Relaxed structures: I4/mcm Fe2B(001) on Fm-3m TaC(100)

2 cells of Fe2B(001) on 5 of TaC(100), with [110] along [01-3]; the film is strained by −2.0% and −2.0% in the plane and +2.2% along its normal. The learned potential PET-MAD placed the film on the substrate, for up to three pairs of terminations. DFT then relaxed up to 6 Å on each side of the interface, with the rest of the substrate held and the rest of the film rigid, and the same atoms of each slab alone.

The interface (24 B, 30 C, 48 Fe and 30 Ta atoms), relaxed in r2SCAN+rVV10:
132
Lattice="3.1504 6.3008 0 -6.3008 3.1504 0 0 0 38.4" pbc="T T F"
C -6.297 3.153 6.645
C -3.147 3.153 6.645
C 0.004 3.153 6.645
C -3.147 6.303 6.645
C 0.004 6.303 6.645
Ta -1.571 1.579 6.867
Ta -4.721 4.73 6.867
Ta -1.571 4.73 6.867
Ta 1.579 4.73 6.867
Ta -1.571 7.88 6.867
C -1.575 1.576 8.925
C -4.725 4.726 8.925
C -1.575 4.726 8.925
C 1.576 4.726 8.925
C -1.574 7.876 8.925
Ta 0 0 9.004
Ta -3.15 3.15 9.004
Ta 0 3.15 9.004
Ta -3.15 6.301 9.004
Ta 0 6.301 9.004
C 0 0 11.176
Ta -1.575 1.575 11.176
C -3.15 3.15 11.176
C 0 3.15 11.176
Ta -4.726 4.726 11.176
Ta -1.575 4.726 11.176
Ta 1.575 4.726 11.176
C -3.15 6.301 11.176
C 0 6.301 11.176
Ta -1.575 7.876 11.176
C -1.575 1.577 13.404
Ta -3.15 3.15 13.419
Ta 0 3.151 13.412
C -4.725 4.723 13.404
C -1.577 4.725 13.404
C 1.575 4.725 13.4
Ta -3.151 6.301 13.412
Ta 0.002 6.3 13.412
Ta 3.15 6.299 13.412
C -1.573 7.876 13.404
C 0.001 0.007 15.584
Ta -1.582 1.574 15.622
C -3.15 3.15 15.619
C -0.001 3.142 15.584
Ta -4.718 4.725 15.622
Ta -1.575 4.718 15.622
Ta 1.576 4.725 15.605
C -3.142 6.299 15.584
C -0.008 6.301 15.584
Ta -1.575 7.883 15.622
Ta 0.015 3.16 17.703
Ta -3.161 6.314 17.703
Ta 0.011 6.285 17.703
Ta 3.136 6.289 17.703
Ta -3.149 3.149 17.757
C -1.567 1.573 18.116
C -4.733 4.725 18.114
C -1.574 4.733 18.114
C 1.575 4.725 18.058
C -1.576 7.867 18.116
Fe -1.394 2.791 19.915
Fe 1.402 2.927 19.929
Fe -4.901 3.502 19.914
Fe -2.792 4.901 19.915
Fe -0.217 4.897 19.929
Fe 1.752 6.516 19.929
Fe -2.929 7.698 19.93
Fe -0.353 7.695 19.915
B 0.002 1.571 20.952
B -1.573 6.297 20.952
B -3.148 3.147 21.081
B 1.578 4.721 21.111
Fe 0.252 3.38 22.044
Fe 0.236 6.048 22.044
Fe 2.904 6.063 22.044
Fe -3.382 6.546 22.044
Fe -1.827 1.822 22.087
Fe -4.468 4.471 22.086
Fe -1.823 4.467 22.086
Fe -1.322 8.127 22.087
B -3.148 3.147 23.116
B 1.578 4.722 23.067
B 0.003 1.571 23.16
B -1.573 6.297 23.16
Fe -1.312 2.891 24.224
Fe 1.315 2.896 24.208
Fe -4.983 3.402 24.224
Fe -2.892 4.982 24.224
Fe -0.247 4.985 24.208
Fe 1.841 6.547 24.208
Fe -2.898 7.609 24.208
Fe -0.253 7.612 24.224
B 0.003 1.571 25.298
B -3.148 3.146 25.298
B 1.578 4.721 25.298
B -1.572 6.297 25.298
Fe -1.834 1.836 26.378
Fe 0.268 3.408 26.378
Fe -4.461 4.457 26.378
Fe -1.837 4.46 26.378
Fe 0.264 6.032 26.378
Fe 2.888 6.035 26.378
Fe -3.409 6.561 26.378
Fe -1.308 8.133 26.378
B 0.003 1.571 27.457
B -3.148 3.146 27.457
B 1.578 4.721 27.457
B -1.572 6.297 27.457
Fe -1.311 2.881 28.536
Fe 1.313 2.885 28.536
Fe -4.984 3.411 28.536
Fe -2.883 4.983 28.536
Fe -0.259 4.986 28.536
Fe 1.843 6.558 28.536
Fe -2.886 7.607 28.536
Fe -0.262 7.61 28.536
B 0.003 1.571 29.615
B -3.148 3.146 29.615
B 1.578 4.721 29.615
B -1.572 6.297 29.615
Fe -1.834 1.836 30.695
Fe 0.268 3.408 30.695
Fe -4.461 4.457 30.695
Fe -1.837 4.46 30.695
Fe 0.264 6.032 30.695
Fe 2.888 6.035 30.695
Fe -3.409 6.561 30.695
Fe -1.308 8.133 30.695
B 0.003 1.571 31.774
B -3.148 3.146 31.774
B 1.578 4.721 31.774
B -1.572 6.297 31.774

The strained slab of I4/mcm Fe2B(001) alone (24 B and 48 Fe atoms), relaxed in r2SCAN+rVV10:
72
Lattice="3.1504 6.3008 0 -6.3008 3.1504 0 0 0 25.6" pbc="T T F"
Fe -1.334 2.826 6.891
Fe 1.263 2.907 6.891
Fe -4.957 3.46 6.891
Fe -2.827 4.954 6.891
Fe -0.232 5.035 6.891
Fe 1.898 6.529 6.891
Fe -2.91 7.551 6.891
Fe -0.312 7.633 6.891
B 0.005 1.568 7.982
B -3.146 3.143 7.979
B 1.58 4.718 7.979
B -1.57 6.294 7.982
Fe -1.833 1.832 9.037
Fe 0.269 3.405 9.037
Fe -4.458 4.454 9.037
Fe -1.834 4.456 9.037
Fe 0.267 6.029 9.037
Fe 2.891 6.031 9.037
Fe -3.408 6.558 9.037
Fe -1.306 8.131 9.037
B 0.005 1.568 10.104
B -3.145 3.143 10.105
B 1.58 4.718 10.105
B -1.57 6.293 10.104
Fe -1.308 2.879 11.184
Fe 1.316 2.881 11.184
Fe -4.983 3.407 11.184
Fe -2.881 4.98 11.184
Fe -0.257 4.982 11.184
Fe 1.844 6.555 11.184
Fe -2.884 7.605 11.184
Fe -0.259 7.607 11.184
B 0.005 1.568 12.26
B -3.146 3.143 12.26
B 1.58 4.718 12.26
B -1.57 6.293 12.26
Fe -1.832 1.833 13.34
Fe 0.27 3.405 13.34
Fe -4.459 4.454 13.34
Fe -1.835 4.457 13.34
Fe 0.266 6.029 13.34
Fe 2.89 6.032 13.34
Fe -3.407 6.558 13.34
Fe -1.306 8.13 13.34
B 0.005 1.568 14.419
B -3.146 3.143 14.419
B 1.58 4.718 14.419
B -1.57 6.293 14.419
Fe -1.309 2.878 15.498
Fe 1.315 2.882 15.498
Fe -4.982 3.408 15.498
Fe -2.881 4.98 15.498
Fe -0.257 4.983 15.498
Fe 1.845 6.555 15.498
Fe -2.884 7.604 15.498
Fe -0.26 7.607 15.498
B 0.005 1.568 16.577
B -3.146 3.143 16.577
B 1.58 4.718 16.577
B -1.57 6.293 16.577
Fe -1.832 1.833 17.657
Fe 0.27 3.405 17.657
Fe -4.459 4.454 17.657
Fe -1.835 4.457 17.657
Fe 0.266 6.029 17.657
Fe 2.89 6.032 17.657
Fe -3.407 6.558 17.657
Fe -1.306 8.13 17.657
B 0.005 1.568 18.736
B -3.146 3.143 18.736
B 1.58 4.718 18.736
B -1.57 6.293 18.736

The interface (24 B, 30 C, 48 Fe and 30 Ta atoms), relaxed in r2SCAN+rVV10:
132
Lattice="3.1504 6.3008 0 -6.3008 3.1504 0 0 0 38.4" pbc="T T F"
C -6.297 3.153 6.563
C -3.147 3.153 6.563
C 0.004 3.153 6.563
C -3.147 6.303 6.563
C 0.004 6.303 6.563
Ta -1.571 1.579 6.786
Ta -4.721 4.73 6.786
Ta -1.571 4.73 6.786
Ta 1.579 4.73 6.786
Ta -1.571 7.88 6.786
C -1.575 1.576 8.844
C -4.725 4.726 8.844
C -1.575 4.726 8.844
C 1.576 4.726 8.844
C -1.574 7.876 8.844
Ta 0 0 8.923
Ta -3.15 3.15 8.923
Ta 0 3.15 8.923
Ta -3.15 6.301 8.923
Ta 0 6.301 8.923
C 0 0 11.095
Ta -1.575 1.575 11.095
C -3.15 3.15 11.095
C 0 3.15 11.095
Ta -4.726 4.726 11.095
Ta -1.575 4.726 11.095
Ta 1.575 4.726 11.095
C -3.15 6.301 11.095
C 0 6.301 11.095
Ta -1.575 7.876 11.095
Ta -0.002 0.004 13.328
C -1.573 1.575 13.329
Ta -3.146 3.152 13.328
C -4.726 4.728 13.329
C -1.575 4.724 13.329
C 1.573 4.725 13.329
Ta -3.154 6.299 13.328
Ta 0.001 6.297 13.328
C -1.575 7.876 13.306
Ta 0 3.15 13.351
Ta -1.562 1.558 15.536
C -3.144 3.14 15.491
C -6.291 3.157 15.491
C 0 3.15 15.549
Ta -4.709 4.739 15.536
Ta -1.593 4.713 15.537
Ta 1.562 4.743 15.537
C -3.157 6.311 15.491
C -0.01 6.294 15.491
Ta -1.575 7.876 15.486
Ta -3.14 3.03 17.601
Ta -6.181 3.161 17.601
Ta -0.12 6.29 17.601
Ta -3.161 6.421 17.601
Ta 0 3.15 17.701
C -1.561 1.484 18.135
C -4.634 4.74 18.136
C -1.667 4.71 18.134
C 1.56 4.817 18.134
C -1.576 7.876 18.059
B -3.15 4.725 19.12
B 1.576 6.3 19.12
Fe -0.273 1.424 19.943
Fe -4.518 3.318 19.943
Fe -1.725 3.424 19.943
Fe 0.275 4.875 19.943
Fe -4.574 6.026 19.944
Fe -1.781 6.132 19.943
Fe 0.17 7.669 19.943
Fe -3.317 8.082 19.942
B -3.149 4.725 20.939
B 1.576 6.3 20.939
B 0.001 3.149 21.194
B -1.574 7.875 21.213
Fe -1.331 1.788 22.111
Fe -3.393 2.929 22.103
Fe -1.361 4.482 22.111
Fe 1.334 4.511 22.111
Fe -4.938 4.967 22.112
Fe -2.906 6.52 22.103
Fe -0.219 6.543 22.103
Fe -2.929 9.207 22.103
B 0.001 3.149 23.116
B -1.574 7.875 23.124
B -3.149 4.725 23.294
B 1.577 6.3 23.294
Fe -0.247 1.329 24.264
Fe -4.468 3.394 24.262
Fe -1.819 3.398 24.264
Fe 0.25 4.97 24.264
Fe -4.479 6.051 24.264
Fe -1.83 6.056 24.262
Fe 0.246 7.619 24.262
Fe -3.393 8.131 24.262
B 0.001 3.149 25.337
B -3.149 4.724 25.337
B 1.577 6.3 25.337
B -1.574 7.875 25.337
Fe -1.309 1.836 26.416
Fe -3.414 2.888 26.416
Fe -1.312 4.46 26.416
Fe 1.312 4.463 26.416
Fe -4.986 4.989 26.416
Fe -2.884 6.561 26.416
Fe -0.26 6.564 26.416
Fe -2.888 9.185 26.416
B 0.001 3.149 27.495
B -3.149 4.724 27.495
B 1.577 6.3 27.495
B -1.574 7.875 27.495
Fe -0.263 1.313 28.574
Fe -4.459 3.411 28.574
Fe -1.835 3.414 28.574
Fe 0.266 4.986 28.574
Fe -4.463 6.035 28.574
Fe -1.839 6.038 28.574
Fe 0.263 7.61 28.574
Fe -3.41 8.14 28.574
B 0.001 3.149 29.654
B -3.149 4.724 29.654
B 1.577 6.3 29.654
B -1.574 7.875 29.654
Fe -1.309 1.836 30.733
Fe -3.414 2.888 30.733
Fe -1.312 4.46 30.733
Fe 1.312 4.463 30.733
Fe -4.986 4.989 30.733
Fe -2.884 6.561 30.733
Fe -0.26 6.564 30.733
Fe -2.888 9.185 30.733
B 0.001 3.149 31.812
B -1.574 7.875 31.812

The strained slab of I4/mcm Fe2B(001) alone (24 B and 48 Fe atoms), relaxed in r2SCAN+rVV10:
72
Lattice="3.1504 6.3008 0 -6.3008 3.1504 0 0 0 26.88" pbc="T T F"
B -3.143 4.721 7.317
B 1.582 6.297 7.317
Fe -0.275 1.374 8.056
Fe -4.436 3.343 8.056
Fe -1.765 3.429 8.056
Fe 0.289 4.918 8.056
Fe -4.521 6.014 8.056
Fe -1.85 6.1 8.056
Fe 0.204 7.59 8.056
Fe -3.34 8.154 8.056
B -3.143 4.721 9.116
B 1.582 6.297 9.116
B 0.007 3.146 9.234
B -1.568 7.872 9.234
Fe -1.316 1.811 10.219
Fe -3.395 2.907 10.219
Fe -1.329 4.47 10.219
Fe 1.331 4.482 10.219
Fe -4.958 4.973 10.219
Fe -2.892 6.536 10.219
Fe -0.233 6.548 10.219
Fe -2.904 9.195 10.219
B 0.007 3.146 11.222
B -1.568 7.872 11.222
B -3.143 4.721 11.346
B 1.582 6.297 11.346
Fe -0.25 1.319 12.366
Fe -4.461 3.398 12.366
Fe -1.82 3.404 12.366
Fe 0.264 4.973 12.366
Fe -4.467 6.039 12.366
Fe -1.826 6.045 12.366
Fe 0.259 7.615 12.366
Fe -3.395 8.129 12.366
B 0.007 3.146 13.44
B -3.143 4.722 13.44
B 1.582 6.297 13.44
B -1.568 7.872 13.44
Fe -1.304 1.833 14.519
Fe -3.408 2.885 14.519
Fe -1.307 4.457 14.519
Fe 1.317 4.46 14.519
Fe -4.98 4.986 14.519
Fe -2.879 6.558 14.519
Fe -0.254 6.562 14.519
Fe -2.882 9.182 14.519
B 0.007 3.146 15.598
B -3.143 4.722 15.598
B 1.582 6.297 15.598
B -1.568 7.872 15.598
Fe -0.258 1.31 16.678
Fe -4.454 3.408 16.678
Fe -1.83 3.411 16.678
Fe 0.272 4.983 16.678
Fe -4.457 6.032 16.678
Fe -1.833 6.035 16.678
Fe 0.268 7.607 16.678
Fe -3.405 8.137 16.678
B 0.007 3.146 17.757
B -3.143 4.722 17.757
B 1.582 6.297 17.757
B -1.568 7.872 17.757
Fe -1.304 1.833 18.836
Fe -3.408 2.885 18.836
Fe -1.307 4.457 18.836
Fe 1.317 4.46 18.836
Fe -4.98 4.986 18.836
Fe -2.879 6.558 18.836
Fe -0.254 6.562 18.836
Fe -2.882 9.182 18.836
B 0.007 3.146 19.916
B -1.568 7.872 19.916
